Relaxed structures from a DFT study of the reaction CH3* + H* → CH4(g) (recombinative desorption) at two neighbouring top atoms (Ga-CH3 and Ga-H) on otherwise H-covered GaN(0001), with one In atom in the nearest like top site that isn't bonded to the site

They can include metastable forms and reference structures, such as a clean host or a free molecule. Learned potentials proposed many of the starting structures, and made any amorphous part.

A slab (B3CF9Ga47H20InN48), relaxed in r2SCAN+rVV10 with the first 45 atoms held:
129
Lattice="11.0051 0 0 -5.5026 9.5307 0 0 0 27.5" pbc="T T F"
F 3.091 1.156 6
F 8.459 2.099 6
F -0.544 3.099 6
F -2.412 4.332 6
F 2.956 5.276 6
F 4.958 6.276 6
F 3.091 7.509 6
F -2.546 8.453 6
F -0.544 9.453 6
B 3.668 0 6.457
B -1.834 3.177 6.457
B 3.668 6.354 6.457
H 9.171 0 6.987
H 0.917 1.588 6.987
H 6.42 1.588 6.987
H 3.668 3.177 6.987
H 0.917 4.765 6.987
H 6.42 4.765 6.987
H -1.834 6.354 6.987
H -4.585 7.942 6.987
H 0.917 7.942 6.987
N 3.668 0 7.997
N 9.171 0 7.997
N 0.917 1.588 7.997
N 6.42 1.588 7.997
N -1.834 3.177 7.997
N 3.668 3.177 7.997
N 0.917 4.765 7.997
N 6.42 4.765 7.997
N -1.834 6.354 7.997
N 3.668 6.354 7.997
N -4.585 7.942 7.997
N 0.917 7.942 7.997
Ga 1.834 0 8.635
Ga 7.337 0 8.635
Ga -0.917 1.588 8.635
Ga 4.586 1.588 8.635
Ga 1.834 3.177 8.635
Ga 7.337 3.177 8.635
Ga -0.917 4.765 8.635
Ga 4.585 4.765 8.635
Ga -3.668 6.354 8.635
Ga 1.834 6.354 8.635
Ga -0.917 7.942 8.635
Ga 4.585 7.942 8.635
N 1.831 0.001 10.579
N 7.335 0.002 10.568
N -0.915 1.585 10.579
N 4.59 1.592 10.583
N 1.836 3.176 10.565
N 7.331 3.174 10.582
N -0.915 4.769 10.578
N 4.588 4.76 10.58
N 1.83 6.354 10.578
N 7.336 6.353 10.564
N -0.915 7.941 10.579
N 4.586 7.946 10.578
Ga 3.669 0.002 11.227
Ga 9.169 0 11.225
Ga 0.918 1.591 11.223
Ga 6.419 1.587 11.24
Ga 3.668 3.175 11.23
Ga 9.169 3.177 11.223
Ga 0.919 4.764 11.221
Ga 6.42 4.765 11.226
Ga -1.835 6.356 11.22
Ga 3.669 6.353 11.222
Ga -4.585 7.941 11.219
Ga 0.918 7.944 11.226
N 3.667 0.003 13.192
N 0.92 1.596 13.158
N 6.421 1.582 13.186
N -1.835 3.179 13.186
N 3.661 3.175 13.167
N 0.923 4.758 13.154
N 6.424 4.771 13.162
N -1.841 6.357 13.154
N 3.669 6.352 13.186
N -4.583 7.937 13.152
N 0.921 7.946 13.161
N 3.662 9.529 13.159
Ga 1.801 0 13.797
Ga 4.594 1.614 13.832
Ga 10.1 1.565 13.797
Ga 7.312 3.181 13.819
Ga 4.601 4.74 13.806
Ga -0.901 4.794 13.791
Ga 1.808 6.35 13.8
Ga -3.667 6.358 13.845
Ga -0.903 7.92 13.801
Ga 4.601 7.963 13.798
Ga 1.832 3.177 13.856
Ga 1.837 9.524 13.866
N -0.892 4.808 15.745
N 4.508 1.613 15.788
N 10.094 1.568 15.755
N 1.81 3.18 15.766
N 7.355 3.256 15.769
N 4.603 4.742 15.763
N 1.817 6.328 15.76
N -3.659 6.379 15.752
N -0.905 7.924 15.76
N 4.615 7.946 15.755
N 1.883 9.444 15.765
N -3.719 9.527 15.754
Ga -1.803 3.198 16.027
Ga 3.673 6.348 16.032
Ga -1.868 9.514 16.036
Ga 0.919 1.607 16.51
Ga 3.608 3.198 16.549
Ga 0.919 4.744 16.517
Ga 6.441 4.829 16.508
Ga -1.856 6.357 16.511
Ga -4.572 7.922 16.519
Ga 0.935 7.922 16.511
Ga 3.676 9.504 16.51
In 6.439 1.565 16.779
H 0.882 1.565 18.058
H 0.859 4.781 18.062
H 6.43 4.802 18.058
H -1.832 6.348 18.059
H -4.583 7.947 18.066
H 0.9 7.913 18.062
H 3.706 9.527 18.059
H 6.486 1.581 18.485
C 3.648 3.267 18.51
H 3.087 2.434 18.939
H 4.665 3.24 18.898
H 3.176 4.187 18.862

A slab (B3F9Ga47H16InN48), relaxed in r2SCAN+rVV10 with the first 45 atoms held:
124
Lattice="11.0051 0 0 -5.5026 9.5307 0 0 0 27.5" pbc="T T F"
F 3.091 1.156 6
F 8.459 2.099 6
F -0.544 3.099 6
F -2.412 4.332 6
F 2.956 5.276 6
F 4.958 6.276 6
F 3.091 7.509 6
F -2.546 8.453 6
F -0.544 9.453 6
B 3.668 0 6.457
B -1.834 3.177 6.457
B 3.668 6.354 6.457
H 9.171 0 6.987
H 0.917 1.588 6.987
H 6.42 1.588 6.987
H 3.668 3.177 6.987
H 0.917 4.765 6.987
H 6.42 4.765 6.987
H -1.834 6.354 6.987
H -4.585 7.942 6.987
H 0.917 7.942 6.987
N 3.668 0 7.997
N 9.171 0 7.997
N 0.917 1.588 7.997
N 6.42 1.588 7.997
N -1.834 3.177 7.997
N 3.668 3.177 7.997
N 0.917 4.765 7.997
N 6.42 4.765 7.997
N -1.834 6.354 7.997
N 3.668 6.354 7.997
N -4.585 7.942 7.997
N 0.917 7.942 7.997
Ga 1.834 0 8.635
Ga 7.337 0 8.635
Ga -0.917 1.588 8.635
Ga 4.586 1.588 8.635
Ga 1.834 3.177 8.635
Ga 7.337 3.177 8.635
Ga -0.917 4.765 8.635
Ga 4.585 4.765 8.635
Ga -3.668 6.354 8.635
Ga 1.834 6.354 8.635
Ga -0.917 7.942 8.635
Ga 4.585 7.942 8.635
N 7.336 0.003 10.568
N 4.591 1.592 10.587
N 10.087 1.585 10.576
N 1.835 3.177 10.568
N 7.335 3.174 10.583
N -0.92 4.769 10.576
N 4.589 4.76 10.586
N -3.668 6.351 10.565
N 1.83 6.358 10.577
N -0.914 7.938 10.578
N 4.586 7.948 10.577
N -3.673 9.529 10.575
Ga 9.17 0.003 11.231
Ga 0.912 1.584 11.221
Ga 6.427 1.588 11.237
Ga -1.831 3.175 11.233
Ga 3.667 3.174 11.23
Ga 0.911 4.77 11.211
Ga 6.428 4.764 11.227
Ga -1.835 6.355 11.227
Ga 3.667 6.358 11.217
Ga 0.916 7.948 11.229
Ga 6.419 7.939 11.221
Ga -1.837 9.527 11.221
N 0.911 1.586 13.149
N 0.906 4.774 13.139
N 6.42 7.932 13.148
N 9.168 -0.001 13.163
N 6.437 1.584 13.186
N -1.827 3.176 13.194
N 3.661 3.172 13.187
N 6.434 4.768 13.168
N -1.842 6.36 13.163
N 3.666 6.355 13.185
N 0.919 7.952 13.164
N -1.839 9.525 13.182
Ga -0.899 1.558 13.848
Ga 4.609 1.577 13.782
Ga 1.78 3.179 13.814
Ga 7.329 3.18 13.839
Ga -0.91 4.795 13.807
Ga 4.612 4.761 13.766
Ga 1.801 6.354 13.798
Ga -0.905 7.923 13.814
Ga 4.605 7.97 13.8
Ga -3.709 9.529 13.823
Ga -3.665 6.365 13.856
Ga 1.847 9.524 13.875
N 1.775 3.22 15.734
N 4.528 1.584 15.777
N 10.104 1.555 15.792
N 7.372 3.258 15.791
N -0.887 4.811 15.764
N 4.608 4.752 15.783
N 1.813 6.348 15.751
N -3.661 6.364 15.763
N -0.9 7.931 15.773
N 4.615 7.941 15.754
N -3.724 9.502 15.752
N 1.881 9.452 15.776
Ga 3.658 6.37 16.035
Ga -1.769 3.18 16.069
Ga 3.585 3.175 16.08
Ga -1.903 9.498 16.076
Ga 0.921 4.767 16.53
Ga 6.471 4.822 16.534
Ga -1.853 6.36 16.52
Ga -4.57 7.927 16.526
Ga 0.934 7.933 16.521
Ga 3.693 9.514 16.523
In 6.471 1.566 16.795
Ga 0.971 1.594 16.885
H 0.953 4.843 18.074
H 6.369 4.772 18.081
H -1.837 6.352 18.069
H 0.906 7.918 18.071
H 6.39 7.879 18.072
H 3.652 9.468 18.074
H 6.302 1.65 18.493

A slab (B3F9Ga47H16InN48), relaxed in r2SCAN+rVV10 with the first 45 atoms held:
124
Lattice="11.0051 0 0 -5.5026 9.5307 0 0 0 27.5" pbc="T T F"
F 3.091 1.156 6
F 8.459 2.099 6
F -0.544 3.099 6
F -2.412 4.332 6
F 2.956 5.276 6
F 4.958 6.276 6
F 3.091 7.509 6
F -2.546 8.453 6
F -0.544 9.453 6
B 3.668 0 6.457
B -1.834 3.177 6.457
B 3.668 6.354 6.457
H 9.171 0 6.987
H 0.917 1.588 6.987
H 6.42 1.588 6.987
H 3.668 3.177 6.987
H 0.917 4.765 6.987
H 6.42 4.765 6.987
H -1.834 6.354 6.987
H -4.585 7.942 6.987
H 0.917 7.942 6.987
N 3.668 0 7.997
N 9.171 0 7.997
N 0.917 1.588 7.997
N 6.42 1.588 7.997
N -1.834 3.177 7.997
N 3.668 3.177 7.997
N 0.917 4.765 7.997
N 6.42 4.765 7.997
N -1.834 6.354 7.997
N 3.668 6.354 7.997
N -4.585 7.942 7.997
N 0.917 7.942 7.997
Ga 1.834 0 8.635
Ga 7.337 0 8.635
Ga -0.917 1.588 8.635
Ga 4.586 1.588 8.635
Ga 1.834 3.177 8.635
Ga 7.337 3.177 8.635
Ga -0.917 4.765 8.635
Ga 4.585 4.765 8.635
Ga -3.668 6.354 8.635
Ga 1.834 6.354 8.635
Ga -0.917 7.942 8.635
Ga 4.585 7.942 8.635
N 7.34 0.004 10.571
N 4.594 1.59 10.58
N 10.086 1.584 10.579
N 1.834 3.179 10.564
N 7.333 3.177 10.587
N -0.925 4.768 10.575
N 4.591 4.763 10.579
N 7.333 6.349 10.567
N 1.836 6.363 10.575
N -0.912 7.936 10.578
N 4.583 7.947 10.583
N -3.672 9.527 10.576
Ga 9.172 0.002 11.24
Ga 0.913 1.585 11.213
Ga 6.425 1.588 11.241
Ga 3.674 3.177 11.217
Ga 9.171 3.173 11.233
Ga 0.91 4.778 11.198
Ga 6.418 4.763 11.241
Ga 3.672 6.35 11.23
Ga -1.84 6.356 11.225
Ga 0.92 7.949 11.229
Ga 6.417 7.937 11.223
Ga -1.832 9.528 11.218
N 0.92 1.589 13.146
N 3.666 3.172 13.149
N 0.903 4.793 13.117
N 9.175 0.003 13.185
N 6.431 1.585 13.185
N -1.825 3.169 13.206
N 6.415 4.763 13.185
N 3.673 6.34 13.202
N -1.851 6.36 13.16
N 6.417 7.929 13.156
N 0.922 7.959 13.166
N -1.834 9.526 13.178
Ga -0.883 1.563 13.837
Ga 4.596 1.603 13.807
Ga 1.817 3.206 13.763
Ga 7.319 3.177 13.837
Ga 4.59 4.719 13.84
Ga -0.906 4.799 13.793
Ga 1.806 6.36 13.796
Ga -0.904 7.921 13.807
Ga 4.6 7.955 13.815
Ga -3.695 9.524 13.784
Ga 7.345 0.002 13.881
Ga 7.33 6.354 13.86
N 1.765 3.261 15.647
N -0.904 4.82 15.746
N -3.711 9.505 15.741
N -0.843 1.569 15.841
N 4.519 1.59 15.754
N 7.376 3.249 15.789
N 4.567 4.684 15.841
N 1.814 6.355 15.751
N 7.327 6.365 15.771
N -0.903 7.918 15.769
N 4.608 7.926 15.774
N 1.898 9.464 15.785
Ga -1.779 3.194 16.056
Ga 3.664 6.323 16.057
Ga -1.864 9.503 16.063
Ga 1.071 1.652 16.503
Ga 3.493 3.077 16.526
Ga 0.909 4.781 16.493
Ga 6.434 4.805 16.54
Ga -1.867 6.356 16.519
Ga 0.939 7.937 16.517
Ga 6.425 7.917 16.528
Ga 3.693 9.498 16.54
In 6.431 1.574 16.792
H 0.896 4.795 18.04
H 6.425 4.774 18.092
H -1.84 6.347 18.067
H 0.903 7.924 18.067
H -4.582 7.97 18.075
H 3.704 9.5 18.092
H 6.384 1.623 18.498

A slab (B3F9Ga47H16InN48), relaxed in r2SCAN+rVV10 with the first 45 atoms held:
124
Lattice="11.0051 0 0 -5.5026 9.5307 0 0 0 27.5" pbc="T T F"
F 3.091 1.156 6
F 8.459 2.099 6
F -0.544 3.099 6
F -2.412 4.332 6
F 2.956 5.276 6
F 4.958 6.276 6
F 3.091 7.509 6
F -2.546 8.453 6
F -0.544 9.453 6
B 3.668 0 6.457
B -1.834 3.177 6.457
B 3.668 6.354 6.457
H 9.171 0 6.987
H 0.917 1.588 6.987
H 6.42 1.588 6.987
H 3.668 3.177 6.987
H 0.917 4.765 6.987
H 6.42 4.765 6.987
H -1.834 6.354 6.987
H -4.585 7.942 6.987
H 0.917 7.942 6.987
N 3.668 0 7.997
N 9.171 0 7.997
N 0.917 1.588 7.997
N 6.42 1.588 7.997
N -1.834 3.177 7.997
N 3.668 3.177 7.997
N 0.917 4.765 7.997
N 6.42 4.765 7.997
N -1.834 6.354 7.997
N 3.668 6.354 7.997
N -4.585 7.942 7.997
N 0.917 7.942 7.997
Ga 1.834 0 8.635
Ga 7.337 0 8.635
Ga -0.917 1.588 8.635
Ga 4.586 1.588 8.635
Ga 1.834 3.177 8.635
Ga 7.337 3.177 8.635
Ga -0.917 4.765 8.635
Ga 4.585 4.765 8.635
Ga -3.668 6.354 8.635
Ga 1.834 6.354 8.635
Ga -0.917 7.942 8.635
Ga 4.585 7.942 8.635
N 7.336 0.003 10.569
N 4.591 1.592 10.582
N 10.088 1.585 10.579
N 1.835 3.177 10.565
N 7.332 3.175 10.583
N -0.918 4.769 10.578
N 4.589 4.762 10.58
N 1.831 6.357 10.577
N 7.336 6.352 10.565
N -0.914 7.938 10.579
N 4.585 7.946 10.579
N -3.672 9.53 10.578
Ga 3.669 0 11.222
Ga 9.169 0 11.23
Ga 0.916 1.588 11.22
Ga 6.422 1.588 11.24
Ga -1.835 3.176 11.227
Ga 3.67 3.176 11.224
Ga 0.916 4.769 11.215
Ga 6.421 4.764 11.23
Ga -1.836 6.355 11.224
Ga 3.669 6.353 11.224
Ga 0.918 7.946 11.228
Ga 6.419 7.939 11.221
N 0.917 4.769 13.144
N 9.166 -0.001 13.167
N 0.919 1.593 13.156
N 6.426 1.584 13.185
N -1.831 3.177 13.193
N 3.663 3.175 13.161
N 6.424 4.769 13.168
N -1.843 6.357 13.159
N 3.669 6.35 13.189
N 6.42 7.933 13.154
N 0.921 7.951 13.165
N -1.836 9.529 13.186
Ga -0.901 1.564 13.809
Ga 4.596 1.608 13.816
Ga 1.827 3.186 13.825
Ga 7.315 3.18 13.829
Ga 4.6 4.737 13.808
Ga -0.902 4.795 13.798
Ga 1.807 6.354 13.8
Ga -0.904 7.92 13.805
Ga 4.6 7.961 13.805
Ga -3.7 9.527 13.792
Ga -3.669 6.356 13.853
Ga 1.838 9.528 13.875
N 1.797 3.207 15.734
N -0.901 1.565 15.78
N 4.514 1.598 15.771
N 7.362 3.255 15.78
N 4.601 4.735 15.779
N -0.891 4.811 15.754
N 1.815 6.338 15.758
N -3.663 6.373 15.762
N -0.904 7.92 15.765
N 4.611 7.941 15.763
N -3.716 9.512 15.753
N 1.883 9.454 15.777
Ga -1.795 3.198 16.043
Ga 3.667 6.343 16.043
Ga -1.868 9.507 16.046
Ga 0.958 1.615 16.524
Ga 3.588 3.167 16.52
Ga 0.921 4.758 16.522
Ga 6.441 4.822 16.524
Ga -1.858 6.356 16.518
Ga 0.935 7.928 16.516
Ga 6.428 7.917 16.526
Ga 3.678 9.501 16.523
In 6.433 1.573 16.792
H 0.901 4.789 18.069
H 6.409 4.788 18.074
H -1.834 6.347 18.066
H 0.899 7.917 18.067
H 6.415 7.945 18.074
H 3.7 9.517 18.074
H 6.4 1.617 18.499
